Relaxed structures from a DFT study of CHC(CH)NCH adsorbed on Si-terminated CoSi2(111)

They can include metastable forms and reference structures, such as a clean host or a free molecule. Learned potentials proposed many of the starting structures, and made any amorphous part.

A slab (C4Co36H3NSi72), relaxed in rev-vdW-DF2 with the first 54 atoms held:
116
Lattice="11.3475 0 0 -5.6737 9.8272 0 0 0 27.5" pbc="T T F"
Si 0 2.184 6
Si 3.783 2.184 6
Si 7.565 2.184 6
Si -1.891 5.46 6
Si 1.891 5.46 6
Si 5.674 5.46 6
Si -3.782 8.735 6
Si 0 8.735 6
Si 3.783 8.735 6
Co 1.891 1.092 6.772
Co 5.674 1.092 6.772
Co 9.456 1.092 6.772
Co 0 4.368 6.772
Co 3.783 4.368 6.772
Co 7.565 4.368 6.772
Co -1.891 7.643 6.772
Co 1.891 7.643 6.772
Co 5.674 7.643 6.772
Si 0 0 7.544
Si 3.783 0 7.544
Si 7.565 0 7.544
Si -1.891 3.276 7.544
Si 1.891 3.276 7.544
Si 5.674 3.276 7.544
Si -3.783 6.552 7.544
Si 0 6.552 7.544
Si 3.783 6.552 7.544
Si 1.891 1.092 9.088
Si 5.674 1.092 9.088
Si 9.456 1.092 9.088
Si 0 4.368 9.088
Si 3.783 4.368 9.088
Si 7.565 4.368 9.088
Si -1.891 7.643 9.088
Si 1.891 7.643 9.088
Si 5.674 7.643 9.088
Co 0 0 9.861
Co 3.783 0 9.861
Co 7.565 0 9.861
Co -1.891 3.276 9.861
Co 1.891 3.276 9.861
Co 5.674 3.276 9.861
Co -3.783 6.552 9.861
Co 0 6.552 9.861
Co 3.783 6.552 9.861
Si 0 2.184 10.633
Si 3.783 2.184 10.633
Si 7.565 2.184 10.633
Si -1.891 5.46 10.633
Si 1.891 5.46 10.633
Si 5.674 5.46 10.633
Si -3.782 8.735 10.633
Si 0 8.735 10.633
Si 3.783 8.735 10.633
Si -1.871 3.276 12.193
Si 1.918 3.26 12.18
Si 5.696 3.274 12.176
Si 0.024 6.52 12.191
Si 3.812 6.539 12.182
Si -3.745 6.555 12.18
Si -5.644 9.814 12.193
Si -1.881 9.8 12.195
Si 1.908 9.817 12.194
Co 0.025 2.18 12.932
Co 3.799 2.161 12.935
Co 5.72 5.467 12.92
Co 0.011 8.7 12.926
Co 3.803 8.725 12.942
Co 7.579 2.187 12.955
Co 1.918 5.44 12.953
Co -1.872 5.455 12.962
Co -3.77 8.727 12.98
Si 1.899 1.092 13.737
Si 5.687 1.066 13.677
Si 9.475 1.09 13.692
Si 0.019 4.359 13.715
Si 3.824 4.356 13.67
Si 7.584 4.369 13.746
Si -1.891 7.633 13.746
Si 1.905 7.627 13.7
Si 5.682 7.637 13.749
Si -0.01 2.182 15.23
Si 3.772 2.154 15.229
Si 5.726 5.472 15.176
Si -0.024 8.681 15.231
Si 3.785 8.762 15.243
Si 7.569 2.197 15.262
Si -1.867 5.438 15.277
Si 1.937 5.414 15.258
Si -3.811 8.74 15.313
Co 5.678 1.009 15.963
Co 9.441 1.1 16.001
Co 3.923 4.314 15.958
Co 0.052 4.356 16.03
Co 1.873 7.62 16.003
Co 1.888 1.162 16.068
Co 7.571 4.428 16.112
Co -1.927 7.63 16.073
Co 5.608 7.619 16.104
Si -1.852 3.281 16.649
Si 3.775 0.011 16.679
Si -0.01 0.051 16.666
Si 5.728 3.084 16.674
Si -0.008 6.553 16.688
Si 3.707 6.602 16.674
Si 1.887 9.799 16.662
Si 1.932 3.372 16.899
Si -3.749 6.595 16.907
C 3.453 4.009 17.894
N 4.128 5.261 17.906
C 6.347 4.221 17.983
C 6.097 6.708 18.046
C 5.511 5.379 18.188
H 3.924 3.264 18.553
H 7.153 4.035 18.697
H 5.853 7.495 18.769

A slab (C4Co36H3NSi72), relaxed in rev-vdW-DF2 with the first 54 atoms held:
116
Lattice="11.3475 0 0 -5.6737 9.8272 0 0 0 27.5" pbc="T T F"
Si 0 2.184 6
Si 3.783 2.184 6
Si 7.565 2.184 6
Si -1.891 5.46 6
Si 1.891 5.46 6
Si 5.674 5.46 6
Si -3.782 8.735 6
Si 0 8.735 6
Si 3.783 8.735 6
Co 1.891 1.092 6.772
Co 5.674 1.092 6.772
Co 9.456 1.092 6.772
Co 0 4.368 6.772
Co 3.783 4.368 6.772
Co 7.565 4.368 6.772
Co -1.891 7.643 6.772
Co 1.891 7.643 6.772
Co 5.674 7.643 6.772
Si 0 0 7.544
Si 3.783 0 7.544
Si 7.565 0 7.544
Si -1.891 3.276 7.544
Si 1.891 3.276 7.544
Si 5.674 3.276 7.544
Si -3.783 6.552 7.544
Si 0 6.552 7.544
Si 3.783 6.552 7.544
Si 1.891 1.092 9.088
Si 5.674 1.092 9.088
Si 9.456 1.092 9.088
Si 0 4.368 9.088
Si 3.783 4.368 9.088
Si 7.565 4.368 9.088
Si -1.891 7.643 9.088
Si 1.891 7.643 9.088
Si 5.674 7.643 9.088
Co 0 0 9.861
Co 3.783 0 9.861
Co 7.565 0 9.861
Co -1.891 3.276 9.861
Co 1.891 3.276 9.861
Co 5.674 3.276 9.861
Co -3.783 6.552 9.861
Co 0 6.552 9.861
Co 3.783 6.552 9.861
Si 0 2.184 10.633
Si 3.783 2.184 10.633
Si 7.565 2.184 10.633
Si -1.891 5.46 10.633
Si 1.891 5.46 10.633
Si 5.674 5.46 10.633
Si -3.782 8.735 10.633
Si 0 8.735 10.633
Si 3.783 8.735 10.633
Si 9.466 3.25 12.19
Si 1.951 3.278 12.198
Si 5.708 3.257 12.193
Si -3.753 6.544 12.184
Si 0.03 6.545 12.178
Si 3.805 6.546 12.192
Si -5.645 9.824 12.186
Si -1.852 9.823 12.178
Si 1.91 9.806 12.184
Co 0.038 2.192 12.902
Co -1.87 5.435 12.932
Co 5.704 5.453 12.93
Co -3.759 8.737 12.937
Co 3.807 8.732 12.934
Co 7.57 2.147 12.971
Co 3.841 2.169 12.976
Co 1.918 5.468 12.967
Co 0.027 8.725 12.959
Si 1.915 1.096 13.682
Si 9.493 1.093 13.683
Si 7.576 4.345 13.698
Si 0.024 4.37 13.698
Si 3.806 4.364 13.71
Si -1.876 7.632 13.65
Si 5.692 7.636 13.692
Si 5.693 1.057 13.8
Si 1.921 7.653 13.752
Si 0.043 2.235 15.2
Si -1.915 5.418 15.229
Si 5.694 5.448 15.237
Si -3.775 8.747 15.25
Si 0.006 8.698 15.244
Si 3.827 8.737 15.234
Si 3.843 2.15 15.302
Si 7.569 2.127 15.29
Si 1.904 5.518 15.293
Co -1.903 7.602 15.912
Co 1.893 1.125 15.967
Co 9.549 1.134 15.968
Co 7.561 4.318 16.003
Co 0.019 4.408 16.007
Co 3.794 4.361 16.011
Co 5.694 7.643 16.002
Co 1.946 7.738 16.13
Co 5.683 0.982 16.194
Si 0.036 0.012 16.647
Si 7.561 6.517 16.638
Si -1.853 3.295 16.659
Si 1.885 3.289 16.653
Si 5.668 3.284 16.679
Si -0.053 6.545 16.735
Si 3.832 6.539 16.656
Si -2.005 9.797 16.737
Si 7.819 0.071 16.792
C 0.914 7.637 17.908
C 6.572 0.321 18.116
C 0.299 8.899 18.402
C -1.974 9.213 18.576
H 1.443 7.106 18.716
H 6.381 1.17 18.777
N -0.861 8.833 19.09
H -2.886 9.188 19.192

A slab (C4Co36H3NSi72), relaxed in rev-vdW-DF2 with the first 54 atoms held:
116
Lattice="11.3475 0 0 -5.6737 9.8272 0 0 0 27.5" pbc="T T F"
Si 0 2.184 6
Si 3.783 2.184 6
Si 7.565 2.184 6
Si -1.891 5.46 6
Si 1.891 5.46 6
Si 5.674 5.46 6
Si -3.782 8.735 6
Si 0 8.735 6
Si 3.783 8.735 6
Co 1.891 1.092 6.772
Co 5.674 1.092 6.772
Co 9.456 1.092 6.772
Co 0 4.368 6.772
Co 3.783 4.368 6.772
Co 7.565 4.368 6.772
Co -1.891 7.643 6.772
Co 1.891 7.643 6.772
Co 5.674 7.643 6.772
Si 0 0 7.544
Si 3.783 0 7.544
Si 7.565 0 7.544
Si -1.891 3.276 7.544
Si 1.891 3.276 7.544
Si 5.674 3.276 7.544
Si -3.783 6.552 7.544
Si 0 6.552 7.544
Si 3.783 6.552 7.544
Si 1.891 1.092 9.088
Si 5.674 1.092 9.088
Si 9.456 1.092 9.088
Si 0 4.368 9.088
Si 3.783 4.368 9.088
Si 7.565 4.368 9.088
Si -1.891 7.643 9.088
Si 1.891 7.643 9.088
Si 5.674 7.643 9.088
Co 0 0 9.861
Co 3.783 0 9.861
Co 7.565 0 9.861
Co -1.891 3.276 9.861
Co 1.891 3.276 9.861
Co 5.674 3.276 9.861
Co -3.783 6.552 9.861
Co 0 6.552 9.861
Co 3.783 6.552 9.861
Si 0 2.184 10.633
Si 3.783 2.184 10.633
Si 7.565 2.184 10.633
Si -1.891 5.46 10.633
Si 1.891 5.46 10.633
Si 5.674 5.46 10.633
Si -3.782 8.735 10.633
Si 0 8.735 10.633
Si 3.783 8.735 10.633
Si 0.037 0 12.189
Si -1.849 3.282 12.193
Si 1.928 3.261 12.179
Si 5.688 3.257 12.181
Si -3.773 6.546 12.196
Si 0.034 6.529 12.198
Si 3.812 6.526 12.191
Si -1.867 9.807 12.184
Si 1.917 9.82 12.186
Co 3.797 2.159 12.941
Co 7.603 2.196 12.922
Co -1.882 5.473 12.949
Co -3.76 8.734 12.947
Co 0.024 8.716 12.937
Co 3.808 8.722 12.913
Co 0.041 2.188 12.951
Co 1.933 5.431 12.959
Co 5.688 5.431 12.959
Si 5.705 1.09 13.675
Si 9.486 1.09 13.688
Si 0.008 4.377 13.708
Si 7.582 4.369 13.74
Si 1.913 7.63 13.696
Si 5.695 7.629 13.705
Si -1.874 7.658 13.748
Si 1.913 1.088 13.762
Si 3.806 4.327 13.762
Si 3.822 2.118 15.212
Si 7.634 2.193 15.211
Si 3.821 8.714 15.205
Si 0.036 2.192 15.259
Si 1.948 5.429 15.266
Si 5.659 5.421 15.27
Si -1.929 5.491 15.271
Si -3.784 8.753 15.26
Si 0.026 8.763 15.252
Co 5.78 1.103 16
Co 9.5 1.087 15.989
Co -0.031 4.418 16.005
Co 1.911 7.62 15.998
Co 5.693 7.614 16.009
Co 1.913 1.083 16.141
Co 3.792 4.232 16.136
Co 7.526 4.352 16.084
Co -1.872 7.703 16.084
Si 1.984 9.779 16.617
Si -1.885 3.269 16.651
Si -3.761 6.573 16.713
Si 0.002 6.583 16.668
Si 3.792 6.559 16.651
Si 5.653 9.78 16.669
Si 3.804 0.027 16.821
Si 1.73 3.366 16.802
Si 5.928 3.341 17.299
C 5.813 1.504 17.903
C 2.162 2.063 18.022
C 4.197 3.592 18.046
N 4.419 1.204 18.215
C 3.605 2.261 18.266
H 6.537 1.184 18.668
H 1.537 1.629 18.808
H 3.922 4.383 18.752

A slab (C4Co36H3NSi72), relaxed in rev-vdW-DF2 with the first 54 atoms held:
116
Lattice="11.3475 0 0 -5.6737 9.8272 0 0 0 27.5" pbc="T T F"
Si 0 2.184 6
Si 3.783 2.184 6
Si 7.565 2.184 6
Si -1.891 5.46 6
Si 1.891 5.46 6
Si 5.674 5.46 6
Si -3.782 8.735 6
Si 0 8.735 6
Si 3.783 8.735 6
Co 1.891 1.092 6.772
Co 5.674 1.092 6.772
Co 9.456 1.092 6.772
Co 0 4.368 6.772
Co 3.783 4.368 6.772
Co 7.565 4.368 6.772
Co -1.891 7.643 6.772
Co 1.891 7.643 6.772
Co 5.674 7.643 6.772
Si 0 0 7.544
Si 3.783 0 7.544
Si 7.565 0 7.544
Si -1.891 3.276 7.544
Si 1.891 3.276 7.544
Si 5.674 3.276 7.544
Si -3.783 6.552 7.544
Si 0 6.552 7.544
Si 3.783 6.552 7.544
Si 1.891 1.092 9.088
Si 5.674 1.092 9.088
Si 9.456 1.092 9.088
Si 0 4.368 9.088
Si 3.783 4.368 9.088
Si 7.565 4.368 9.088
Si -1.891 7.643 9.088
Si 1.891 7.643 9.088
Si 5.674 7.643 9.088
Co 0 0 9.861
Co 3.783 0 9.861
Co 7.565 0 9.861
Co -1.891 3.276 9.861
Co 1.891 3.276 9.861
Co 5.674 3.276 9.861
Co -3.783 6.552 9.861
Co 0 6.552 9.861
Co 3.783 6.552 9.861
Si 0 2.184 10.633
Si 3.783 2.184 10.633
Si 7.565 2.184 10.633
Si -1.891 5.46 10.633
Si 1.891 5.46 10.633
Si 5.674 5.46 10.633
Si -3.782 8.735 10.633
Si 0 8.735 10.633
Si 3.783 8.735 10.633
Si 3.837 0.009 12.199
Si -1.86 3.26 12.183
Si 1.927 3.275 12.178
Si 5.698 3.271 12.193
Si 0.029 6.543 12.179
Si 3.796 6.538 12.184
Si 7.572 6.527 12.19
Si -5.637 9.809 12.186
Si 1.921 9.808 12.193
Co 0.033 2.162 12.936
Co 7.593 2.178 12.932
Co -1.88 5.449 12.931
Co -3.734 8.723 12.902
Co 3.814 8.723 12.937
Co 3.817 2.204 12.973
Co 5.663 5.446 12.967
Co 1.913 5.457 12.958
Co 0.04 8.719 12.971
Si 0.014 4.356 13.649
Si 1.922 1.08 13.682
Si 5.697 1.086 13.712
Si 9.473 1.084 13.695
Si 7.566 4.361 13.696
Si -1.861 7.63 13.697
Si 5.71 7.643 13.683
Si 3.776 4.372 13.794
Si 1.931 7.637 13.756
Si 0.03 2.157 15.248
Si 7.581 2.18 15.239
Si -1.924 5.435 15.229
Si 1.876 5.46 15.243
Si -3.701 8.719 15.201
Si 3.819 8.75 15.237
Si 3.797 2.227 15.301
Si 5.641 5.468 15.286
Si 0.072 8.693 15.298
Co -0.027 4.352 15.908
Co 1.933 1.051 15.966
Co 5.687 1.081 16.014
Co 9.479 1.088 16.006
Co 7.533 4.368 16.001
Co -1.832 7.616 16.006
Co 5.768 7.68 15.967
Co 2.013 7.624 16.131
Co 3.705 4.407 16.188
Si 0.04 0.009 16.649
Si 9.433 3.276 16.637
Si 7.589 0.037 16.664
Si 1.818 3.173 16.734
Si 5.687 3.251 16.675
Si -0.018 6.487 16.733
Si -3.74 6.558 16.656
Si -1.877 9.803 16.656
Si 3.981 6.72 16.792
C 1.405 6.78 17.909
C 3.574 5.51 18.112
C 2.192 5.617 18.401
C 1.336 3.489 18.576
H 1.207 7.501 18.719
H 4.212 4.919 18.771
N 1.558 4.644 19.09
H 0.862 2.711 19.192

A slab (C4Co36H3NSi72), relaxed in rev-vdW-DF2 with the first 54 atoms held:
116
Lattice="11.3475 0 0 -5.6737 9.8272 0 0 0 27.5" pbc="T T F"
Si 0 2.184 6
Si 3.783 2.184 6
Si 7.565 2.184 6
Si -1.891 5.46 6
Si 1.891 5.46 6
Si 5.674 5.46 6
Si -3.782 8.735 6
Si 0 8.735 6
Si 3.783 8.735 6
Co 1.891 1.092 6.772
Co 5.674 1.092 6.772
Co 9.456 1.092 6.772
Co 0 4.368 6.772
Co 3.783 4.368 6.772
Co 7.565 4.368 6.772
Co -1.891 7.643 6.772
Co 1.891 7.643 6.772
Co 5.674 7.643 6.772
Si 0 0 7.544
Si 3.783 0 7.544
Si 7.565 0 7.544
Si -1.891 3.276 7.544
Si 1.891 3.276 7.544
Si 5.674 3.276 7.544
Si -3.783 6.552 7.544
Si 0 6.552 7.544
Si 3.783 6.552 7.544
Si 1.891 1.092 9.088
Si 5.674 1.092 9.088
Si 9.456 1.092 9.088
Si 0 4.368 9.088
Si 3.783 4.368 9.088
Si 7.565 4.368 9.088
Si -1.891 7.643 9.088
Si 1.891 7.643 9.088
Si 5.674 7.643 9.088
Co 0 0 9.861
Co 3.783 0 9.861
Co 7.565 0 9.861
Co -1.891 3.276 9.861
Co 1.891 3.276 9.861
Co 5.674 3.276 9.861
Co -3.783 6.552 9.861
Co 0 6.552 9.861
Co 3.783 6.552 9.861
Si 0 2.184 10.633
Si 3.783 2.184 10.633
Si 7.565 2.184 10.633
Si -1.891 5.46 10.633
Si 1.891 5.46 10.633
Si 5.674 5.46 10.633
Si -3.782 8.735 10.633
Si 0 8.735 10.633
Si 3.783 8.735 10.633
Si 0.022 0.004 12.176
Si 5.701 3.243 12.186
Si -1.817 3.293 12.206
Si 1.923 3.254 12.198
Si -3.749 6.535 12.176
Si 0.019 6.55 12.197
Si 3.801 6.536 12.179
Si -1.881 9.809 12.18
Si 1.9 9.824 12.187
Co 7.627 2.194 12.91
Co 5.698 5.419 12.922
Co 1.913 5.452 12.931
Co -3.771 8.724 12.922
Co 3.783 8.741 12.925
Co 0.061 2.168 13
Co 3.801 2.151 12.958
Co -1.858 5.488 12.996
Co -0.002 8.733 12.953
Si 5.671 7.623 13.587
Si 5.72 1.099 13.672
Si 9.492 1.091 13.709
Si 3.786 4.343 13.694
Si 0.023 4.365 13.73
Si 7.596 4.372 13.708
Si 1.884 7.636 13.692
Si 1.937 1.055 13.789
Si -1.887 7.676 13.785
Si 7.692 2.238 15.212
Si 1.903 5.45 15.241
Si 5.648 5.395 15.217
Si -3.871 8.668 15.173
Si 3.728 8.722 15.22
Si 0.108 2.11 15.339
Si 3.824 2.127 15.289
Si -1.886 5.562 15.335
Si -0.017 8.778 15.283
Co 5.585 7.576 15.832
Co 5.842 1.175 15.93
Co 9.537 1.082 16.023
Co 3.774 4.318 15.997
Co 0.017 4.36 16.03
Co 7.608 4.418 16.02
Co 1.855 7.641 15.995
Co 2.049 0.915 16.181
Co -1.952 7.846 16.178
Si 3.748 6.524 16.628
Si 7.627 0.009 16.655
Si 1.917 3.241 16.686
Si -1.881 3.274 16.67
Si 5.722 3.309 16.656
Si -0.009 6.571 16.68
Si 7.405 6.568 16.736
Si 5.621 9.658 16.739
Si 4.143 0.196 16.939
C 1.254 0.058 18.02
C -3.094 7.587 18.018
C -3.45 8.912 18.458
H 1.17 0.897 18.721
H -2.408 7.094 18.716
C 4.134 0.185 18.87
N -2.557 9.426 19.383
H 4.902 0.627 19.522
